Relaxed structures: P63/mmc Zr2InN(0001) on I41/a BaAu2O4(110)

10 cells of Zr2InN(0001) on 2 of BaAu2O4(110), with [11-20] along [1-11]; the film is strained by +4.4% and −4.3% in the plane and +0.1% along its normal. The learned potential PET-MAD placed the film on the substrate, for up to three pairs of terminations. DFT then relaxed up to 6 Å on each side of the interface, with the rest of the substrate held and the rest of the film rigid, and the same atoms of each slab alone.

The interface (32 Au, 16 Ba, 20 In, 20 N, 64 O and 40 Zr atoms), relaxed in r2SCAN+rVV10:
192
Lattice="6.8618 0 0 -1.6889 13.6192 0 0 0 44.8" pbc="T T F"
Au 3.119 5.536 6.671
Au 2.274 12.346 6.671
O 4.767 0.606 6.773
O 3.922 7.416 6.773
O 3.661 3.666 6.903
O 2.817 10.476 6.903
Ba 6.115 3.21 7.301
Ba 5.271 10.02 7.301
O 1.512 4.972 7.777
O 0.668 11.781 7.777
O 5.948 5.922 7.953
O 5.104 12.731 7.953
Au 0.81 6.715 8.529
Au -0.035 13.524 8.529
Au 4.301 6.786 8.678
Au 3.457 13.595 8.678
O 0.833 1.652 9.084
O -0.011 8.461 9.084
O 3.366 0.697 9.301
O 2.521 7.507 9.301
Ba 2.927 3.365 9.553
Ba 2.083 10.174 9.553
O 5.728 3.297 10.021
O 4.883 10.106 10.021
O 4.402 5.716 10.385
O 3.558 12.525 10.385
Au 6.641 1.679 10.8
Au 6.224 5.074 10.844
Au 5.796 8.489 10.8
Au 5.38 11.884 10.844
O 1.195 4.465 11.379
O 0.35 11.274 11.379
O 0.711 0.069 11.573
O -0.133 6.878 11.573
Ba 3.431 0 11.945
Ba 2.586 6.81 11.945
O 3.007 2.678 12.331
O 2.162 9.487 12.331
O 5.55 1.673 12.491
O 4.706 8.483 12.491
Au 1.293 3.405 13.081
Au 4.724 3.405 13.081
Au 0.449 10.214 13.081
Au 3.88 10.214 13.081
O 3.898 5.136 13.671
O 3.054 11.946 13.671
O -0.42 4.132 13.831
O -1.265 10.942 13.831
Ba 0 0 14.217
Ba -0.844 6.81 14.217
O 1.865 6.718 14.602
O 1.02 13.528 14.602
O 1.4 2.309 14.763
O 0.555 9.119 14.763
Au 3.22 1.702 15.353
Au 2.798 5.107 15.353
Au 2.375 8.512 15.353
Au 1.953 11.917 15.353
O 5.04 1.096 15.942
O 4.195 7.905 15.942
O 3.73 3.496 16.103
O 2.886 10.306 16.103
Ba -0.422 3.405 16.489
Ba -1.267 10.214 16.489
O 6.015 6.082 16.874
O 5.171 12.892 16.874
O 1.697 5.078 17.035
O 0.853 11.888 17.035
Au 1.715 0 17.625
Au 5.146 0 17.625
Au 0.871 6.81 17.625
Au 4.302 6.81 17.625
O 0.889 1.732 18.214
O 0.045 8.541 18.214
O 3.433 0.727 18.375
O 2.588 7.537 18.375
Ba 2.986 3.401 18.767
Ba 2.137 10.169 18.762
O 4.829 10.116 19.147
O 5.679 3.272 19.183
O 4.407 5.697 19.31
O 3.562 12.504 19.292
Au 5.748 8.498 19.847
Au -0.199 1.683 19.86
Au 6.21 5.048 19.905
Au 5.384 11.896 19.858
O 0.806 0.084 20.516
O -0.107 6.887 20.516
O 0.309 11.318 20.537
O 1.136 4.433 20.619
Ba 1.795 13.544 20.978
Ba 2.524 6.707 21.136
O 5.564 1.575 21.506
O 3.106 2.681 21.465
O 4.542 8.451 21.464
O 1.931 9.378 21.474
Au 0.192 10.151 22.171
Au 3.67 10.173 22.165
Au 1.364 3.255 22.295
Au 4.807 3.205 22.429
Ba 5.976 6.556 22.913
O 5.367 10.927 22.874
O 2.848 11.85 22.985
Ba -1.626 13.47 22.96
O -0.309 3.789 23.302
O 3.978 4.59 23.588
O 1.684 6.518 23.682
O 0.01 8.88 23.701
O 1.595 2.058 23.907
Au 3.814 1.29 24.182
Au 2.231 8.733 24.171
O 0.23 12.345 24.773
In 2.256 11.423 25.061
In 0.359 3.172 25.496
In 3.767 3.703 25.581
In 1.865 6.005 25.67
In -1.363 11.337 25.826
In 4.036 8.603 25.927
In 0.176 8.723 25.884
In 1.997 0.509 25.971
In 5.518 0.527 25.979
In 5.553 6.037 26.076
Zr 2.058 4.036 28.122
Zr 0.344 1.33 28.237
Zr 5.507 4.005 28.192
Zr 2.083 9.497 28.246
Zr 3.781 12.18 28.185
Zr 3.763 1.345 28.313
Zr 0.384 6.769 28.319
Zr 3.763 6.75 28.301
Zr 5.511 9.519 28.271
Zr 0.396 12.195 28.333
N 2.034 2.246 29.501
N 5.511 2.217 29.519
N 0.348 4.922 29.502
N 3.788 4.904 29.498
N 2.081 7.691 29.518
N 5.504 7.663 29.524
N 0.371 10.377 29.527
N 3.8 10.394 29.526
N -1.373 13.109 29.509
N 2.119 13.118 29.504
Zr 2.062 0.388 30.744
Zr 5.493 0.388 30.744
Zr 0.352 3.112 30.744
Zr 3.783 3.112 30.744
Zr 2.073 5.836 30.744
Zr 5.503 5.836 30.744
Zr 0.362 8.56 30.744
Zr 3.793 8.56 30.744
Zr -1.348 11.284 30.744
Zr 2.083 11.284 30.744
In 0.346 1.219 33.217
In 3.777 1.219 33.217
In 2.067 3.943 33.217
In 5.498 3.943 33.217
In 0.357 6.666 33.217
In 3.788 6.666 33.217
In 2.077 9.39 33.217
In 5.508 9.39 33.217
In 0.367 12.114 33.217
In 3.798 12.114 33.217
Zr 2.066 0.415 35.689
Zr 5.497 0.415 35.689
Zr 0.356 3.138 35.689
Zr 3.787 3.138 35.689
Zr 2.076 5.862 35.689
Zr 5.507 5.862 35.689
Zr 0.366 8.586 35.689
Zr 3.797 8.586 35.689
Zr -1.344 11.31 35.689
Zr 2.087 11.31 35.689
N 2.07 2.227 36.884
N 5.501 2.227 36.884
N 0.36 4.95 36.884
N 3.791 4.95 36.884
N 2.081 7.674 36.884
N 5.511 7.674 36.884
N 0.37 10.398 36.884
N 3.801 10.398 36.884
N -1.34 13.122 36.884
N 2.091 13.122 36.884
Zr 0.355 1.287 38.18
Zr 3.786 1.287 38.18
Zr 2.075 4.011 38.18
Zr 5.506 4.011 38.18
Zr 0.365 6.735 38.18
Zr 3.796 6.735 38.18
Zr 2.086 9.458 38.18
Zr 5.517 9.458 38.18
Zr 0.376 12.182 38.18
Zr 3.807 12.182 38.18

The strained slab of P63/mmc Zr2InN(0001) alone (20 In, 20 N and 40 Zr atoms), relaxed in r2SCAN+rVV10:
80
Lattice="6.8618 0 0 -1.6889 13.6192 0 0 0 25.6" pbc="T T F"
In 2.074 0.506 6.583
In 5.505 0.506 6.583
In 0.364 3.23 6.583
In 3.795 3.23 6.583
In 2.085 5.954 6.583
In 5.516 5.954 6.583
In 0.375 8.678 6.583
In 3.805 8.678 6.583
In -1.335 11.402 6.583
In 2.095 11.402 6.583
Zr 0.353 1.347 9.081
Zr 3.784 1.347 9.081
Zr 2.074 4.071 9.081
Zr 5.505 4.071 9.081
Zr 0.364 6.795 9.081
Zr 3.795 6.795 9.081
Zr 2.085 9.519 9.081
Zr 5.516 9.519 9.081
Zr 0.375 12.243 9.081
Zr 3.806 12.243 9.081
N 2.069 2.244 10.34
N 5.5 2.244 10.34
N 0.359 4.968 10.34
N 3.79 4.968 10.34
N 2.08 7.691 10.34
N 5.511 7.691 10.34
N 0.37 10.415 10.34
N 3.8 10.415 10.34
N -1.341 13.139 10.34
N 2.09 13.139 10.34
Zr 2.066 0.418 11.575
Zr 5.497 0.418 11.575
Zr 0.356 3.142 11.575
Zr 3.786 3.142 11.575
Zr 2.076 5.865 11.575
Zr 5.507 5.865 11.575
Zr 0.366 8.589 11.575
Zr 3.797 8.589 11.575
Zr -1.344 11.313 11.575
Zr 2.087 11.313 11.575
In 0.35 1.248 14.047
In 3.781 1.248 14.047
In 2.071 3.972 14.047
In 5.501 3.972 14.047
In 0.36 6.696 14.047
In 3.791 6.696 14.047
In 2.081 9.42 14.047
In 5.512 9.42 14.047
In 0.371 12.144 14.047
In 3.802 12.144 14.047
Zr 2.07 0.444 16.519
Zr 5.5 0.444 16.519
Zr 0.359 3.168 16.519
Zr 3.79 3.168 16.519
Zr 2.08 5.892 16.519
Zr 5.511 5.892 16.519
Zr 0.37 8.616 16.519
Zr 3.801 8.616 16.519
Zr -1.34 11.339 16.519
Zr 2.091 11.339 16.519
N 2.074 2.256 17.714
N 5.505 2.256 17.714
N 0.364 4.98 17.714
N 3.794 4.98 17.714
N 2.084 7.704 17.714
N 5.515 7.704 17.714
N 0.374 10.428 17.714
N 3.805 10.428 17.714
N -1.336 13.152 17.714
N 2.095 13.152 17.714
Zr 0.358 1.317 19.01
Zr 3.789 1.317 19.01
Zr 2.079 4.04 19.01
Zr 5.51 4.04 19.01
Zr 0.369 6.764 19.01
Zr 3.8 6.764 19.01
Zr 2.09 9.488 19.01
Zr 5.521 9.488 19.01
Zr 0.38 12.212 19.01
Zr 3.811 12.212 19.01
